Relaxed structures from a DFT study of SiBr4 adsorbed on Si-terminated TiSi(210) (axes b < c < a)

They can include metastable forms and reference structures, such as a clean host or a free molecule. Learned potentials proposed many of the starting structures, and made any amorphous part.

A slab (Br4Si33Ti32), relaxed in rev-vdW-DF2 with the first 36 atoms held:
69
Lattice="10.9641 0 0 -4.5495 8.8918 0 0 0 27.5" pbc="T T F"
Si -0.157 1.901 6
Si 4.657 3.206 6
Si -2.432 6.347 6
Si 2.382 7.652 6
Ti 2.087 3.151 6.142
Ti 6.984 4.295 6.142
Ti -0.188 7.597 6.142
Ti 4.709 8.741 6.142
Ti 1.447 0.019 6.636
Ti 6.344 1.162 6.636
Ti -0.828 4.465 6.636
Ti 4.069 5.608 6.636
Si 3.774 1.107 6.778
Si 8.588 2.413 6.778
Si 1.499 5.553 6.778
Si 6.313 6.859 6.778
Si 8.401 0.67 8.426
Si 2.251 1.975 8.426
Si 6.126 5.116 8.426
Si -0.024 6.421 8.426
Ti -0.319 1.92 8.568
Ti 4.578 3.064 8.568
Ti -2.594 6.366 8.568
Ti 2.303 7.51 8.568
Ti 7.73 3.234 9.062
Ti 1.663 4.377 9.062
Ti 5.455 7.68 9.062
Ti -0.612 8.823 9.062
Si 6.182 1.181 9.204
Si -0.907 4.322 9.204
Si 3.907 5.627 9.204
Si -3.182 8.768 9.204
Si -0.155 0.744 10.852
Si 3.72 3.885 10.852
Si -2.43 5.19 10.852
Si 1.445 8.331 10.852
Ti 8.231 0.69 11.045
Ti 2.171 1.825 11.034
Ti 5.957 5.149 11.034
Ti -0.103 6.271 11.034
Ti 5.319 2 11.49
Ti -0.747 3.141 11.502
Ti 3.05 6.452 11.516
Ti -3.023 7.588 11.503
Si 7.63 3.127 11.643
Si 1.518 4.351 11.618
Si -0.758 8.794 11.618
Si 5.348 7.582 11.669
Ti 3.576 3.925 13.343
Ti -2.487 5.087 13.35
Ti -0.215 0.649 13.357
Si 6.162 3.922 13.441
Ti 1.311 8.381 13.352
Si 1.31 2.734 13.519
Si -0.967 7.181 13.515
Si 3.901 8.396 13.555
Ti 2.925 0.831 13.755
Ti 0.663 5.279 13.759
Ti 7.853 1.95 13.866
Ti 5.596 6.337 13.881
Si 5.196 1.855 14.136
Si -0.919 3.2 14.16
Si 2.937 6.308 14.188
Si -3.21 7.655 14.167
Br 5.383 5.401 16.545
Br 7.522 2.271 16.802
Br -1.94 5.6 17.117
Si 7.209 4.406 17.531
Br 6.804 4.257 19.709

A slab (Br4Si33Ti32), relaxed in rev-vdW-DF2 with the first 36 atoms held:
69
Lattice="10.9641 0 0 -4.5495 8.8918 0 0 0 27.5" pbc="T T F"
Si -0.157 1.901 6
Si 4.657 3.206 6
Si -2.432 6.347 6
Si 2.382 7.652 6
Ti 2.087 3.151 6.142
Ti 6.984 4.295 6.142
Ti -0.188 7.597 6.142
Ti 4.709 8.741 6.142
Ti 1.447 0.019 6.636
Ti 6.344 1.162 6.636
Ti -0.828 4.465 6.636
Ti 4.069 5.608 6.636
Si 3.774 1.107 6.778
Si 8.588 2.413 6.778
Si 1.499 5.553 6.778
Si 6.313 6.859 6.778
Si 8.401 0.67 8.426
Si 2.251 1.975 8.426
Si 6.126 5.116 8.426
Si -0.024 6.421 8.426
Ti -0.319 1.92 8.568
Ti 4.578 3.064 8.568
Ti -2.594 6.366 8.568
Ti 2.303 7.51 8.568
Ti 7.73 3.234 9.062
Ti 1.663 4.377 9.062
Ti 5.455 7.68 9.062
Ti -0.612 8.823 9.062
Si 6.182 1.181 9.204
Si -0.907 4.322 9.204
Si 3.907 5.627 9.204
Si -3.182 8.768 9.204
Si -0.155 0.744 10.852
Si 3.72 3.885 10.852
Si -2.43 5.19 10.852
Si 1.445 8.331 10.852
Ti 8.23 0.697 11.043
Ti 2.174 1.82 11.035
Ti 5.954 5.144 11.031
Ti -0.102 6.266 11.038
Ti 5.317 2.001 11.511
Ti -0.751 3.139 11.504
Ti 3.048 6.444 11.506
Ti -3.023 7.585 11.495
Si 7.619 3.143 11.63
Si 1.518 4.343 11.622
Si 5.347 7.578 11.649
Si -0.755 8.789 11.621
Ti -0.218 0.638 13.347
Ti 3.583 3.913 13.349
Ti -2.488 5.076 13.378
Ti 1.312 8.372 13.353
Si 1.313 2.72 13.522
Si 6.17 3.925 13.502
Si -0.965 7.175 13.52
Si 3.897 8.368 13.519
Ti 2.944 0.828 13.763
Ti 7.86 1.903 13.768
Ti 0.652 5.263 13.764
Ti 5.588 6.36 13.86
Si -3.206 7.658 14.139
Si 5.236 1.847 14.192
Si -0.928 3.157 14.167
Si 2.924 6.288 14.159
Br 5.214 6.097 16.58
Br -2.279 4.977 16.793
Si 7.149 6.24 17.806
Br -3.155 8.35 17.93
Br 6.698 5.461 19.831

A slab (Br4Si33Ti32), relaxed in rev-vdW-DF2 with the first 36 atoms held:
69
Lattice="10.9641 0 0 -4.5495 8.8918 0 0 0 27.5" pbc="T T F"
Si -0.157 1.901 6
Si 4.657 3.206 6
Si -2.432 6.347 6
Si 2.382 7.652 6
Ti 2.087 3.151 6.142
Ti 6.984 4.295 6.142
Ti -0.188 7.597 6.142
Ti 4.709 8.741 6.142
Ti 1.447 0.019 6.636
Ti 6.344 1.162 6.636
Ti -0.828 4.465 6.636
Ti 4.069 5.608 6.636
Si 3.774 1.107 6.778
Si 8.588 2.413 6.778
Si 1.499 5.553 6.778
Si 6.313 6.859 6.778
Si 8.401 0.67 8.426
Si 2.251 1.975 8.426
Si 6.126 5.116 8.426
Si -0.024 6.421 8.426
Ti -0.319 1.92 8.568
Ti 4.578 3.064 8.568
Ti -2.594 6.366 8.568
Ti 2.303 7.51 8.568
Ti 7.73 3.234 9.062
Ti 1.663 4.377 9.062
Ti 5.455 7.68 9.062
Ti -0.612 8.823 9.062
Si 6.182 1.181 9.204
Si -0.907 4.322 9.204
Si 3.907 5.627 9.204
Si -3.182 8.768 9.204
Si -0.155 0.744 10.852
Si 3.72 3.885 10.852
Si -2.43 5.19 10.852
Si 1.445 8.331 10.852
Ti 8.232 0.703 11.034
Ti 2.172 1.825 11.034
Ti 5.956 5.136 11.045
Ti -0.103 6.271 11.034
Ti 5.325 2.006 11.517
Ti -0.748 3.142 11.503
Ti 3.045 6.446 11.49
Ti -3.021 7.587 11.502
Si 1.517 4.349 11.618
Si 5.356 7.573 11.643
Si -0.756 8.797 11.618
Si 7.623 3.136 11.669
Ti -0.211 0.641 13.35
Ti 1.302 8.372 13.342
Ti 3.587 3.936 13.351
Ti -2.49 5.095 13.357
Si 3.887 8.369 13.44
Si 1.308 2.735 13.515
Si -0.965 7.181 13.518
Si 6.176 3.951 13.554
Ti 2.938 0.834 13.759
Ti 0.651 5.277 13.755
Ti 7.872 1.892 13.882
Ti 5.579 6.398 13.869
Si 2.921 6.301 14.134
Si 5.213 1.863 14.189
Si -0.934 3.21 14.168
Si -3.192 7.647 14.16
Br 7.651 0.953 16.542
Br 5.245 6.711 16.791
Br 0.332 1.151 17.112
Si 4.933 8.848 17.524
Br 4.526 8.693 19.7

A slab (Br4Si33Ti32), relaxed in rev-vdW-DF2 with the first 36 atoms held:
69
Lattice="10.9641 0 0 -4.5495 8.8918 0 0 0 27.5" pbc="T T F"
Si -0.157 1.901 6
Si 4.657 3.206 6
Si -2.432 6.347 6
Si 2.382 7.652 6
Ti 2.087 3.151 6.142
Ti 6.984 4.295 6.142
Ti -0.188 7.597 6.142
Ti 4.709 8.741 6.142
Ti 1.447 0.019 6.636
Ti 6.344 1.162 6.636
Ti -0.828 4.465 6.636
Ti 4.069 5.608 6.636
Si 3.774 1.107 6.778
Si 8.588 2.413 6.778
Si 1.499 5.553 6.778
Si 6.313 6.859 6.778
Si 8.401 0.67 8.426
Si 2.251 1.975 8.426
Si 6.126 5.116 8.426
Si -0.024 6.421 8.426
Ti -0.319 1.92 8.568
Ti 4.578 3.064 8.568
Ti -2.594 6.366 8.568
Ti 2.303 7.51 8.568
Ti 7.73 3.234 9.062
Ti 1.663 4.377 9.062
Ti 5.455 7.68 9.062
Ti -0.612 8.823 9.062
Si 6.182 1.181 9.204
Si -0.907 4.322 9.204
Si 3.907 5.627 9.204
Si -3.182 8.768 9.204
Si -0.155 0.744 10.852
Si 3.72 3.885 10.852
Si -2.43 5.19 10.852
Si 1.445 8.331 10.852
Ti 8.231 0.695 11.037
Ti 2.174 1.817 11.034
Ti 5.955 5.141 11.035
Ti -0.1 6.266 11.044
Ti 5.316 1.999 11.507
Ti -0.748 3.14 11.504
Ti 3.043 6.442 11.513
Ti -3.017 7.59 11.495
Si 7.62 3.136 11.622
Si 1.522 4.338 11.626
Si 5.346 7.583 11.625
Si -0.756 8.794 11.653
Ti -2.482 5.067 13.346
Ti -0.215 0.616 13.368
Ti 3.594 3.909 13.351
Ti 1.325 8.343 13.354
Si 1.311 2.709 13.507
Si 6.185 3.912 13.523
Si -0.959 7.157 13.528
Si 3.904 8.354 13.526
Ti 7.876 1.901 13.757
Ti 0.671 5.262 13.771
Ti 5.588 6.337 13.758
Ti 2.945 0.812 13.87
Si -3.212 7.588 14.136
Si 5.271 1.821 14.166
Si -0.93 3.184 14.173
Si 2.967 6.271 14.195
Br 3.018 1.191 16.618
Br 10.393 0.551 16.975
Si 1.423 0.099 17.834
Br -2.718 6.817 17.793
Br 1.562 0.872 19.904

A slab (Br4Si33Ti32), relaxed in rev-vdW-DF2 with the first 36 atoms held:
69
Lattice="10.9641 0 0 -4.5495 8.8918 0 0 0 27.5" pbc="T T F"
Si -0.157 1.901 6
Si 4.657 3.206 6
Si -2.432 6.347 6
Si 2.382 7.652 6
Ti 2.087 3.151 6.142
Ti 6.984 4.295 6.142
Ti -0.188 7.597 6.142
Ti 4.709 8.741 6.142
Ti 1.447 0.019 6.636
Ti 6.344 1.162 6.636
Ti -0.828 4.465 6.636
Ti 4.069 5.608 6.636
Si 3.774 1.107 6.778
Si 8.588 2.413 6.778
Si 1.499 5.553 6.778
Si 6.313 6.859 6.778
Si 8.401 0.67 8.426
Si 2.251 1.975 8.426
Si 6.126 5.116 8.426
Si -0.024 6.421 8.426
Ti -0.319 1.92 8.568
Ti 4.578 3.064 8.568
Ti -2.594 6.366 8.568
Ti 2.303 7.51 8.568
Ti 7.73 3.234 9.062
Ti 1.663 4.377 9.062
Ti 5.455 7.68 9.062
Ti -0.612 8.823 9.062
Si 6.182 1.181 9.204
Si -0.907 4.322 9.204
Si 3.907 5.627 9.204
Si -3.182 8.768 9.204
Si -0.155 0.744 10.852
Si 3.72 3.885 10.852
Si -2.43 5.19 10.852
Si 1.445 8.331 10.852
Ti 8.232 0.703 11.033
Ti 2.172 1.825 11.034
Ti 5.956 5.136 11.045
Ti -0.103 6.271 11.033
Ti 5.325 2.006 11.516
Ti -0.748 3.142 11.503
Ti 3.045 6.446 11.49
Ti -3.021 7.587 11.502
Si 1.517 4.349 11.618
Si 5.356 7.573 11.643
Si -0.756 8.797 11.618
Si 7.623 3.136 11.669
Ti 1.301 8.372 13.343
Ti -0.211 0.641 13.35
Ti 3.586 3.936 13.352
Ti -2.49 5.095 13.357
Si 3.887 8.368 13.44
Si 1.308 2.735 13.514
Si -0.965 7.18 13.518
Si 6.175 3.95 13.553
Ti 2.938 0.834 13.759
Ti 0.651 5.277 13.755
Ti 7.872 1.891 13.881
Ti 5.579 6.397 13.867
Si 2.922 6.301 14.136
Si 5.211 1.863 14.189
Si -0.934 3.21 14.168
Si -3.193 7.646 14.16
Br 7.65 0.948 16.542
Br 5.246 6.714 16.797
Br 0.328 1.154 17.117
Si 4.929 8.851 17.528
Br 4.521 8.699 19.704
